Relaxed structures: F-43m TiCoSb(100) on Fm-3m MgO(100)

2 cells of TiCoSb(100) on 4 of MgO(100), with [001] along [011]; the film is strained by +1.4% and +1.4% in the plane and −0.5% along its normal. The learned potential PET-MAD placed the film on the substrate, for up to three pairs of terminations. DFT then relaxed up to 6 Å on each side of the interface, with the rest of the substrate held and the rest of the film rigid, and the same atoms of each slab alone.

The interface (16 Co, 36 Mg, 36 O, 16 Sb and 16 Ti atoms), relaxed in r2SCAN+rVV10:
120
Lattice="5.9181 0 0 0 5.9181 0 0 0 56" pbc="T T F"
Mg 2.956 0 7.283
Mg 5.915 0 7.283
O 1.477 1.479 7.267
O 4.436 1.479 7.267
Mg 2.956 2.959 7.283
Mg 5.915 2.959 7.283
O 1.477 4.438 7.267
O 4.436 4.438 7.267
O 2.956 -0.001 9.39
O 5.915 -0.001 9.39
Mg 1.477 1.479 9.371
Mg 4.436 1.479 9.371
O 2.956 2.958 9.39
O 5.915 2.958 9.39
Mg 1.477 4.438 9.371
Mg 4.436 4.438 9.371
Mg 2.957 0 11.466
Mg 5.916 0 11.466
O 1.478 1.479 11.483
O 4.437 1.479 11.483
Mg 2.957 2.959 11.466
Mg 5.916 2.959 11.466
O 1.478 4.438 11.483
O 4.437 4.438 11.483
O 0 0 13.566
O 2.959 0 13.566
Mg 1.48 1.48 13.566
Mg 4.439 1.48 13.566
O 0 2.959 13.566
O 2.959 2.959 13.566
Mg 1.48 4.439 13.566
Mg 4.439 4.439 13.566
Mg 0 0 15.658
Mg 2.959 0 15.658
O 1.48 1.48 15.658
O 4.439 1.48 15.658
Mg 0 2.959 15.658
Mg 2.959 2.959 15.658
O 1.48 4.439 15.658
O 4.439 4.439 15.658
O 0 0 17.75
O 2.959 0 17.75
Mg 1.48 1.48 17.75
Mg 4.439 1.48 17.75
O 0 2.959 17.75
O 2.959 2.959 17.75
Mg 1.48 4.439 17.75
Mg 4.439 4.439 17.75
O 1.48 1.48 19.849
Mg 2.958 2.96 19.847
O 1.48 4.439 19.844
O 4.439 4.439 19.849
Mg 0.001 5.917 19.847
O 4.439 1.48 19.855
Mg 0.001 2.96 19.852
Mg 2.958 5.918 19.852
Mg 4.439 1.48 21.945
O 2.949 2.97 21.947
Mg 1.48 4.439 21.933
O 0.011 5.908 21.946
Mg 1.48 1.48 21.958
O 0.01 2.97 21.955
Mg 4.439 4.439 21.958
O 2.949 5.908 21.955
Mg 5.885 0.034 24.014
O 1.479 1.481 24.03
O 4.439 1.48 24.015
Mg 2.992 2.927 24.015
O 4.439 4.439 24.03
Mg 2.985 0.026 24.108
Mg 5.893 2.934 24.108
O 1.48 4.44 24.186
Co 1.48 4.448 26.144
Sb 3.075 0.135 27.326
Sb 5.794 2.854 27.328
Ti 2.809 3.12 27.53
Ti 0.142 5.787 27.531
Co 1.476 1.494 28.897
Co 4.435 4.454 28.897
Ti 2.945 0.004 30.29
Ti 0.007 2.985 30.29
Sb 5.907 0.023 30.355
Sb 2.963 2.967 30.355
Co 4.435 1.495 31.772
Co 1.476 4.454 31.772
Sb 2.956 0.016 33.224
Ti 5.915 0.016 33.224
Ti 2.956 2.975 33.224
Sb 5.915 2.975 33.224
Co 1.476 1.495 34.677
Co 4.435 4.454 34.677
Ti 2.956 0.016 36.129
Sb 5.915 0.016 36.129
Sb 2.956 2.975 36.129
Ti 5.915 2.975 36.129
Co 4.435 1.495 37.581
Co 1.476 4.454 37.581
Sb 2.956 0.016 39.034
Ti 5.915 0.016 39.034
Ti 2.956 2.975 39.034
Sb 5.915 2.975 39.034
Co 1.476 1.495 40.486
Co 4.435 4.454 40.486
Ti 2.956 0.016 41.938
Sb 5.915 0.016 41.938
Sb 2.956 2.975 41.938
Ti 5.915 2.975 41.938
Co 4.435 1.495 43.391
Co 1.476 4.454 43.391
Sb 2.957 0.017 44.802
Sb 5.912 2.973 44.801
Ti 5.914 0.016 44.873
Ti 2.956 2.974 44.872
Co 1.476 1.498 46.271
Co 4.437 4.456 46.272
Ti 3.094 0.158 47.607
Ti 5.775 2.837 47.603
Sb 2.812 3.122 47.85
Sb 0.136 5.797 47.848
Co 4.425 1.492 48.853

The strained slab of F-43m TiCoSb(100) alone (16 Co, 16 Sb and 16 Ti atoms), relaxed in r2SCAN+rVV10:
48
Lattice="5.9181 0 0 0 5.9181 0 0 0 35.84" pbc="T T F"
Co 1.481 4.447 6.679
Sb 3.089 0.152 7.65
Sb 5.778 2.841 7.651
Ti 2.828 3.102 7.868
Ti 0.12 5.81 7.871
Co 1.473 1.494 9.246
Co 4.436 4.457 9.245
Ti 2.947 0.008 10.624
Ti 0.004 2.983 10.624
Sb 5.91 0.021 10.697
Sb 2.96 2.971 10.695
Co 4.435 1.496 12.112
Co 1.476 4.455 12.112
Sb 2.955 0.016 13.564
Ti 5.915 0.016 13.564
Ti 2.955 2.975 13.564
Sb 5.915 2.975 13.564
Co 1.476 1.496 15.017
Co 4.435 4.455 15.017
Ti 2.955 0.016 16.469
Sb 5.915 0.016 16.469
Sb 2.955 2.975 16.469
Ti 5.915 2.975 16.469
Co 4.435 1.496 17.921
Co 1.476 4.455 17.921
Sb 2.955 0.016 19.373
Ti 5.915 0.016 19.373
Ti 2.955 2.975 19.373
Sb 5.915 2.975 19.373
Co 1.476 1.496 20.826
Co 4.435 4.455 20.826
Ti 2.955 0.016 22.278
Sb 5.915 0.016 22.278
Sb 2.955 2.975 22.278
Ti 5.915 2.975 22.278
Co 4.435 1.496 23.73
Co 1.476 4.455 23.73
Sb 2.957 0.018 25.142
Sb 5.912 2.973 25.141
Ti 5.914 0.016 25.212
Ti 2.956 2.975 25.212
Co 1.476 1.498 26.611
Co 4.437 4.456 26.612
Ti 3.094 0.159 27.947
Ti 5.775 2.838 27.943
Sb 2.812 3.122 28.19
Sb 0.136 5.797 28.188
Co 4.425 1.492 29.193
